Relaxed structures: LaCdGa2Al4

In LaCdGa2Al4, a fraction x of the Ga atoms was replaced by In. Every composition used one cell of 8 atoms with 2 of these sites, and the atoms and the lattice relaxed.

LaCdGa2Al4 (P4/mmm), relaxed in r2SCAN (VASP):
{"group": "P4/mmm", "cell": {"a": 4.564, "c": 7.887}, "sites": [["Al", "4i", 0, 0.5, 0.3179], ["Cd", "1b", 0, 0, 0.5], ["Ga", "2h", 0.5, 0.5, 0.155], ["La", "1a", 0, 0, 0]]}

LaCdGa2Al4 (P4/mmm), relaxed in BEEF-vdW (VASP):
{"group": "P4/mmm", "cell": {"a": 4.633, "c": 7.902}, "sites": [["Al", "4i", 0, 0.5, 0.317], ["Cd", "1b", 0, 0, 0.5], ["Ga", "2h", 0.5, 0.5, 0.1565], ["La", "1a", 0, 0, 0]]}

LaCdGa2Al4 (P4/mmm), relaxed in WC (SIESTA):
{"group": "P4/mmm", "cell": {"a": 4.563, "c": 7.861}, "sites": [["Al", "4i", 0, 0.5, 0.3171], ["Cd", "1b", 0, 0, 0.5], ["Ga", "2h", 0.5, 0.5, 0.1552], ["La", "1a", 0, 0, 0]]}

LaCdInGaAl4 (P4mm), unstable to distortion according to a learned potential, relaxed in PBEsol (VASP):
{"group": "P4mm", "cell": {"a": 4.653, "c": 7.925}, "sites": [["Al", "2c", 0, 0.5, 0.3297], ["Al", "2c", 0, 0.5, 0.6822], ["Cd", "1a", 0, 0, 0.5056], ["Ga", "1b", 0.5, 0.5, 0.8259], ["In", "1b", 0.5, 0.5, 0.1496], ["La", "1a", 0, 0, 0.9953]]}

LaCdInGaAl4 (P4mm), unstable to distortion according to a learned potential, relaxed in BEEF-vdW (VASP):
{"group": "P4mm", "cell": {"a": 4.766, "c": 7.968}, "sites": [["Al", "2c", 0, 0.5, 0.3305], ["Al", "2c", 0, 0.5, 0.6818], ["Cd", "1a", 0, 0, 0.5054], ["Ga", "1b", 0.5, 0.5, 0.8214], ["In", "1b", 0.5, 0.5, 0.1508], ["La", "1a", 0, 0, 0.9977]]}

LaCdInGaAl4 (P4mm), unstable to distortion according to a learned potential, relaxed in WC (SIESTA):
{"group": "P4mm", "cell": {"a": 4.684, "c": 7.936}, "sites": [["Al", "2c", 0, 0.5, 0.3301], ["Al", "2c", 0, 0.5, 0.6817], ["Cd", "1a", 0, 0, 0.5057], ["Ga", "1b", 0.5, 0.5, 0.8248], ["In", "1b", 0.5, 0.5, 0.1504], ["La", "1a", 0, 0, 0.9955]]}

LaCdIn2Al4 (P4/mmm), unstable to distortion according to a learned potential, relaxed in PBEsol (VASP):
{"group": "P4/mmm", "cell": {"a": 4.759, "c": 8.031}, "sites": [["Al", "4i", 0, 0.5, 0.3301], ["Cd", "1b", 0, 0, 0.5], ["In", "2h", 0.5, 0.5, 0.1674], ["La", "1a", 0, 0, 0]]}

LaCdIn2Al4 (P4/mmm), unstable to distortion according to a learned potential, relaxed in BEEF-vdW (VASP):
{"group": "P4/mmm", "cell": {"a": 4.88, "c": 8.078}, "sites": [["Al", "4i", 0, 0.5, 0.3306], ["Cd", "1b", 0, 0, 0.5], ["In", "2h", 0.5, 0.5, 0.1703], ["La", "1a", 0, 0, 0]]}

LaCdIn2Al4 (P4/mmm), unstable to distortion according to a learned potential, relaxed in WC (SIESTA):
{"group": "P4/mmm", "cell": {"a": 4.793, "c": 8.037}, "sites": [["Al", "4i", 0, 0.5, 0.3304], ["Cd", "1b", 0, 0, 0.5], ["In", "2h", 0.5, 0.5, 0.1685], ["La", "1a", 0, 0, 0]]}
